Relaxed structures: Cmcm AgCuS(110) on I4/mmm SrO2(001)

2 cells of AgCuS(110) on 5 of SrO2(001), with [001] along [120]; the film is strained by +1.4% and −2.6% in the plane and +0.1% along its normal. The learned potential PET-MAD placed the film on the substrate, for up to three pairs of terminations. DFT then relaxed up to 6 Å on each side of the interface, with the rest of the substrate held and the rest of the film rigid, and the same atoms of each slab alone.

The interface (28 Ag, 28 Cu, 60 O, 28 S and 30 Sr atoms), relaxed in r2SCAN+rVV10:
174
Lattice="3.5317 7.0633 0 -7.0633 3.5317 0 0 0 57.6" pbc="T T F"
O -3.536 3.525 7.293
O -0.004 3.525 7.293
O -3.536 7.056 7.293
O -0.004 7.056 7.293
O 3.528 7.056 7.293
Sr -1.77 1.759 8.091
Sr -5.301 5.291 8.091
Sr -1.77 5.291 8.091
Sr 1.762 5.291 8.091
Sr -1.77 8.822 8.091
O -3.535 3.525 8.8
O -0.003 3.525 8.8
O -3.535 7.057 8.8
O -0.003 7.057 8.8
O 3.528 7.057 8.8
O -1.775 1.771 10.644
O -5.307 5.303 10.644
O -1.775 5.303 10.644
O 1.756 5.303 10.644
O -1.775 8.835 10.644
Sr -3.536 3.532 11.395
Sr -0.005 3.532 11.395
Sr -3.536 7.064 11.395
Sr -0.005 7.064 11.395
Sr 3.527 7.064 11.395
O -1.766 1.766 12.136
O -5.298 5.298 12.136
O -1.766 5.298 12.136
O 1.766 5.298 12.136
O -1.766 8.829 12.136
O 0 0 13.958
O -3.532 3.532 13.958
O 0 3.532 13.958
O -3.532 7.063 13.958
O 0 7.063 13.958
Sr -1.766 1.766 14.707
Sr -5.298 5.298 14.707
Sr -1.766 5.298 14.707
Sr 1.766 5.298 14.707
Sr -1.766 8.829 14.707
O 0 0 15.456
O -3.532 3.532 15.456
O 0 3.532 15.456
O -3.532 7.063 15.456
O 0 7.063 15.456
O -1.766 1.766 17.278
O -5.298 5.298 17.278
O -1.766 5.298 17.278
O 1.766 5.298 17.278
O -1.766 8.829 17.278
Sr 0 0 18.027
Sr -3.532 3.532 18.027
Sr 0 3.532 18.027
Sr -3.532 7.063 18.027
Sr 0 7.063 18.027
O -1.766 1.766 18.776
O -5.298 5.298 18.776
O -1.766 5.298 18.776
O 1.766 5.298 18.776
O -1.766 8.829 18.776
O 0 0 20.598
O -3.532 3.532 20.598
O 0 3.532 20.598
O -3.532 7.063 20.598
O 0 7.063 20.598
Sr -1.766 1.774 21.326
Sr -1.767 8.825 21.33
Sr -5.302 5.303 21.354
Sr -1.761 5.303 21.353
Sr 1.765 5.293 21.356
O -0.02 0.03 22.083
O -3.516 3.522 22.086
O -0.035 3.519 22.088
O -3.528 7.039 22.084
O 0.02 7.089 22.085
O -1.843 8.805 23.832
O 1.724 5.236 23.855
O -5.304 5.312 23.926
O -1.763 5.294 23.947
O -1.69 1.663 24.071
Sr -3.551 3.57 24.618
Sr -3.555 7.05 24.647
Sr -0.018 7.038 24.637
Sr -3.481 10.529 24.597
Sr 0.013 3.544 24.689
O -5.321 5.273 25.431
O 1.78 5.328 25.35
O -1.667 8.809 25.361
O -1.828 2.035 25.541
O -1.791 5.321 25.457
Cu -1.488 0.938 27.14
Cu -2.075 8.811 27.469
S 3.095 6.232 27.845
S -0.103 7.999 27.883
Ag -1.678 6.154 28.184
Ag 1.365 4.663 28.618
Ag -3.929 3.273 28.724
S -0.816 3.525 28.688
Ag -6.335 4.851 28.77
S -3.913 5.68 29.101
Cu -0.333 7.914 30.122
Cu -3.831 9.682 30.085
Cu -2.203 4.499 30.329
Cu 0.11 3.218 30.635
S 1.476 7.038 31.182
S -2.105 8.763 31.204
Ag -4.072 7.211 31.27
Ag -5.842 4.092 31.801
Ag -2.332 2.291 31.905
Ag -0.49 5.814 31.919
S 1.001 2.864 32.597
S -2.531 4.63 32.597
Cu 1.485 7.031 33.417
Cu -2.047 8.797 33.417
Cu -0.78 3.749 33.731
Cu -4.311 5.515 33.731
S -0.293 7.917 34.552
S -3.825 9.683 34.552
Ag -0.515 1.408 35.274
Ag -4.046 3.173 35.274
Ag 1.255 4.941 35.273
Ag -2.277 6.706 35.273
S -0.727 3.728 35.994
S -4.259 5.494 35.994
Cu -0.243 7.896 36.815
Cu -3.775 9.661 36.815
Cu 1.024 2.848 37.129
Cu -2.508 4.613 37.129
S 1.511 7.016 37.949
S -2.021 8.781 37.949
Ag -2.243 2.272 38.672
Ag -5.775 4.037 38.672
Ag -0.473 5.805 38.67
Ag -4.005 7.57 38.67
S 1.076 2.826 39.392
S -2.456 4.592 39.392
Cu 1.56 6.994 40.212
Cu -1.972 8.76 40.212
Cu -0.704 3.712 40.526
Cu -4.236 5.478 40.526
S -0.218 7.88 41.347
S -3.749 9.645 41.347
Ag -0.439 1.37 42.07
Ag -3.971 3.136 42.07
Ag 1.33 4.903 42.068
Ag -2.201 6.669 42.068
S -0.652 3.69 42.789
S -4.184 5.456 42.789
Cu -0.168 7.858 43.61
Cu -3.7 9.624 43.61
Cu 1.099 2.81 43.924
Cu -2.432 4.576 43.924
S 1.586 6.978 44.744
S -1.946 8.744 44.744
Ag -2.267 2.236 45.512
Ag -5.799 4.002 45.512
Ag -0.461 5.842 45.516
Ag -3.993 7.608 45.516
S 1.075 2.82 46.195
S -2.456 4.586 46.195
Cu 1.635 6.955 46.978
Cu -1.897 8.72 46.978
Cu -0.713 3.712 47.307
Cu -4.244 5.478 47.307
S -0.14 7.851 48.175
S -3.672 9.617 48.175
Ag -0.579 1.319 48.797
Ag -4.11 3.085 48.797
Ag 1.308 5.025 48.788
Ag -2.224 6.791 48.788
S -0.537 3.635 49.616
S -4.068 5.401 49.616
Cu 1.22 2.73 50.267
Cu -2.312 4.496 50.267

The strained slab of Cmcm AgCuS(110) alone (28 Ag, 28 Cu and 28 S atoms), relaxed in r2SCAN+rVV10:
84
Lattice="3.5317 7.0633 0 -7.0633 3.5317 0 0 0 35.84" pbc="T T F"
S -0.416 8.139 6.596
Cu -2.362 9.155 6.739
S 2.698 6.441 6.773
Cu -1.717 1.466 7.408
Ag -2.008 6.516 7.428
Ag -3.729 3.378 7.51
S -0.839 3.568 7.688
Ag 1.702 4.312 7.744
Ag -6.209 4.705 7.766
S -4.011 5.656 8.433
Cu -0.248 7.973 8.911
Cu -3.786 9.644 8.957
Cu -2.134 4.46 9.341
Cu 0.081 3.128 9.604
S 1.428 7.026 10.138
S -2.06 8.812 10.161
Ag -4.079 7.481 10.672
Ag -5.847 4.104 10.78
Ag -2.37 2.272 10.914
Ag -0.568 5.894 10.924
S 0.962 2.864 11.584
S -2.57 4.63 11.584
Cu 1.446 7.032 12.404
Cu -2.086 8.798 12.404
Cu -0.819 3.75 12.718
Cu -4.35 5.516 12.718
S -0.332 7.918 13.539
S -3.864 9.684 13.539
Ag -0.554 1.408 14.262
Ag -4.085 3.174 14.262
Ag 1.216 4.941 14.26
Ag -2.316 6.707 14.26
S -0.766 3.728 14.981
S -4.298 5.494 14.981
Cu -0.282 7.896 15.802
Cu -3.814 9.662 15.802
Cu 0.985 2.848 16.116
Cu -2.547 4.614 16.116
S 1.471 7.016 16.936
S -2.06 8.782 16.936
Ag -2.282 2.272 17.659
Ag -5.814 4.038 17.659
Ag -0.512 5.805 17.658
Ag -4.044 7.571 17.658
S 1.037 2.827 18.379
S -2.494 4.593 18.379
Cu 1.521 6.994 19.199
Cu -2.011 8.76 19.199
Cu -0.743 3.712 19.514
Cu -4.275 5.478 19.514
S -0.257 7.88 20.334
S -3.788 9.646 20.334
Ag -0.478 1.371 21.057
Ag -4.01 3.136 21.057
Ag 1.291 4.904 21.055
Ag -2.241 6.669 21.055
S -0.691 3.691 21.776
S -4.223 5.457 21.776
Cu -0.207 7.859 22.597
Cu -3.739 9.624 22.597
Cu 1.06 2.811 22.911
Cu -2.471 4.576 22.911
S 1.547 6.979 23.732
S -1.985 8.744 23.732
Ag -2.306 2.237 24.499
Ag -5.838 4.003 24.499
Ag -0.5 5.843 24.503
Ag -4.032 7.609 24.503
S 1.036 2.821 25.182
S -2.495 4.587 25.182
Cu 1.596 6.955 25.965
Cu -1.936 8.721 25.965
Cu -0.752 3.712 26.294
Cu -4.283 5.478 26.294
S -0.179 7.852 27.162
S -3.711 9.617 27.162
Ag -0.618 1.32 27.784
Ag -4.149 3.086 27.784
Ag 1.269 5.026 27.775
Ag -2.263 6.792 27.775
S -0.576 3.635 28.603
S -4.107 5.401 28.603
Cu 1.181 2.731 29.254
Cu -2.351 4.496 29.254
